Relaxed structures from a DFT study of the aqueous cleavage of the Si-N bond of Si(NHSiH3)2(NH2)-NHSiH3 (a cluster model of silicon nitride) by acid hydrolysis with H3O⁺; 3 further explicit waters

They can include metastable forms and fragments. Learned potentials proposed many of the starting structures.

The reactants' complex (23 H, 4 N, 4 O and 4 Si atoms, charge +1, singlet), relaxed in B3LYP-D4 in a continuum of water:
35
pbc="F F F"
N 1.434 1.238 0.872
Si -0.32 0.673 0.708
N -0.283 -1.02 0.694
Si 0.023 -2.14 1.98
N -1.083 1.333 2.078
Si -2.57 0.843 2.833
N -0.881 1.342 -0.743
Si -2.047 2.614 -0.916
O 2.745 0.069 -1.334
O 0.626 0.209 -3.075
O -0.15 -2.21 -2.067
O 2.426 -2.62 -1.19
H 1.529 2.261 0.853
H 1.882 0.917 1.74
H -0.408 -1.448 -0.233
H 1.102 -3.089 1.603
H 0.44 -1.362 3.17
H -1.185 -2.935 2.322
H -0.645 2.162 2.487
H -3.483 2.003 2.979
H -2.338 0.264 4.181
H -3.19 -0.185 1.965
H -0.473 0.995 -1.621
H -2.275 2.809 -2.368
H -3.332 2.267 -0.258
H -1.579 3.893 -0.323
H -0.606 -2.807 -2.68
H 2.738 -0.92 -1.231
H 1.485 -2.609 -1.492
H 0.832 0.393 -4.004
H 0.039 -1.385 -2.577
H 2.008 0.861 0.077
H 3.657 0.311 -1.554
H 1.485 0.247 -2.588
H 2.397 -2.974 -0.288

The products' complex (23 H, 4 N, 4 O and 4 Si atoms, charge +1, singlet), relaxed in B3LYP-D4 in a continuum of water:
35
pbc="F F F"
N 2.145 -2.176 -0.865
Si 0.607 -1.303 0.015
N -0.927 -0.308 0.779
Si -2.423 -0.251 -0.242
N -0.093 -2.84 0.385
Si -1.206 -3.38 1.597
N 0.835 2.486 -1.428
Si 0.005 3.403 -2.653
O 1.088 1.171 3.008
O 0.215 -0.508 -1.406
O 1.699 -0.608 1.035
O -0.274 2.537 1.093
H 2.67 -2.757 -0.203
H 2.81 -1.483 -1.225
H -1.139 -0.594 1.742
H -3.566 -0.12 0.69
H -2.32 0.945 -1.095
H -2.543 -1.491 -1.026
H 0.326 -3.629 -0.108
H -2.592 -2.903 1.338
H -1.194 -4.86 1.603
H -0.834 -2.864 2.942
H 0.719 1.467 -1.488
H 0.469 3.137 -4.043
H -1.436 3.064 -2.573
H 0.207 4.844 -2.365
H -0.634 0.684 0.895
H 0.631 1.824 2.427
H 0.121 2.635 0.176
H 0.62 -0.782 -2.24
H 1.83 2.692 -1.316
H 1.436 0.006 1.764
H -1.043 3.125 1.126
H 1.899 -2.782 -1.656
H 1.891 1.618 3.316

An intermediate (23 H, 4 N, 4 O and 4 Si atoms, charge +1, singlet), relaxed in B3LYP-D4 in a continuum of water:
35
pbc="F F F"
N -0.724 -2.329 -0.118
Si 0.366 -0.664 -0.166
N 1.849 -1.542 -0.22
Si 2.254 -3.215 -0.443
N -0.358 -0.177 -1.671
Si 0.392 -0.222 -3.228
N 1.395 1.091 -0.097
Si 0.426 2.548 -0.555
O -0.416 -0.27 1.24
O 0.137 1.97 2.575
O -2.504 2.636 2.721
O -3.103 0.362 1.279
H -0.631 -2.926 -0.946
H -1.716 -2.07 -0.077
H 2.69 -0.976 -0.118
H 1.866 -4.054 0.722
H 3.721 -3.296 -0.634
H 1.56 -3.778 -1.63
H -1.378 -0.231 -1.701
H 0.506 -1.593 -3.798
H -0.4 0.601 -4.175
H 1.764 0.328 -3.108
H 2.196 1.027 -0.737
H -0.971 2.374 -0.127
H 1.042 3.715 0.114
H 0.541 2.703 -2.018
H -0.79 2.297 2.707
H -3.592 -0.294 1.799
H -2.82 1.86 2.196
H -0.149 0.533 1.765
H -2.728 3.412 2.185
H -0.564 -2.915 0.709
H -2.175 0.03 1.253
H 0.502 1.845 3.464
H 1.812 1.221 0.833

An intermediate (23 H, 4 N, 4 O and 4 Si atoms, charge +1, singlet), relaxed in B3LYP-D4 in a continuum of water:
35
pbc="F F F"
N -1.726 -2.082 0.577
Si -0.379 -0.654 0.242
N -1.633 0.388 -0.329
Si -1.681 2.114 -0.465
N 0.053 -0.563 1.92
Si -0.885 0.018 3.245
N 0.52 -1.747 -0.782
Si 2.263 -1.866 -0.838
O 1.916 2.371 1.551
O 0.945 0.664 -0.179
O -0.062 -0.727 -3.469
O 1.419 1.415 -2.635
H -2.48 -1.78 1.202
H -2.184 -2.426 -0.275
H -2.549 -0.038 -0.465
H -1.055 2.775 0.708
H -1.009 2.639 -1.681
H -3.112 2.502 -0.529
H 1.06 -0.538 2.092
H -2.302 -0.37 3.027
H -0.395 -0.583 4.511
H -0.846 1.498 3.411
H 0.089 -2.662 -0.922
H 2.578 -3.261 -1.235
H 2.862 -0.948 -1.832
H 2.885 -1.592 0.482
H -1.005 -0.514 -3.539
H 2.474 1.944 2.221
H 0.975 2.256 -2.824
H 1.315 1.303 0.505
H 0.04 -1.129 -2.575
H -1.292 -2.895 1.025
H 1.187 2.769 2.054
H 1.144 0.995 -1.115
H 0.869 0.724 -3.084

An intermediate (23 H, 4 N, 4 O and 4 Si atoms, charge +1, singlet), relaxed in B3LYP-D4 in a continuum of water:
35
pbc="F F F"
N -1.391 -2.139 1.023
Si -0.33 -0.371 0.737
N -1.711 0.172 -0.219
Si -2.043 1.871 -0.433
N -0.308 -0.199 2.463
Si 0.411 1.091 3.36
N 0.918 -1.386 -0.072
Si 2.594 -1.254 0.457
O -1.526 -0.803 -2.914
O 0.574 1.085 0.537
O 1.002 -0.656 -2.586
O 1.594 1.834 -2.078
H -2.278 -1.986 1.515
H -1.629 -2.609 0.144
H -2.572 -0.368 -0.119
H -1.125 2.492 -1.416
H -3.424 1.959 -0.981
H -2.004 2.666 0.82
H -0.778 -0.893 3.039
H -0.175 2.426 3.077
H 0.153 0.791 4.796
H 1.882 1.205 3.192
H 0.671 -2.374 -0.173
H 2.723 -1.091 1.923
H 3.27 -2.511 0.05
H 3.255 -0.114 -0.217
H 1.247 0.322 -2.525
H 0.018 -0.7 -2.875
H 1.04 2.526 -2.473
H 2.512 2.119 -2.216
H 0.978 -0.98 -1.571
H -0.867 -2.819 1.582
H -1.947 -0.166 -3.512
H 0.938 1.312 -0.336
H -1.671 -0.45 -1.997
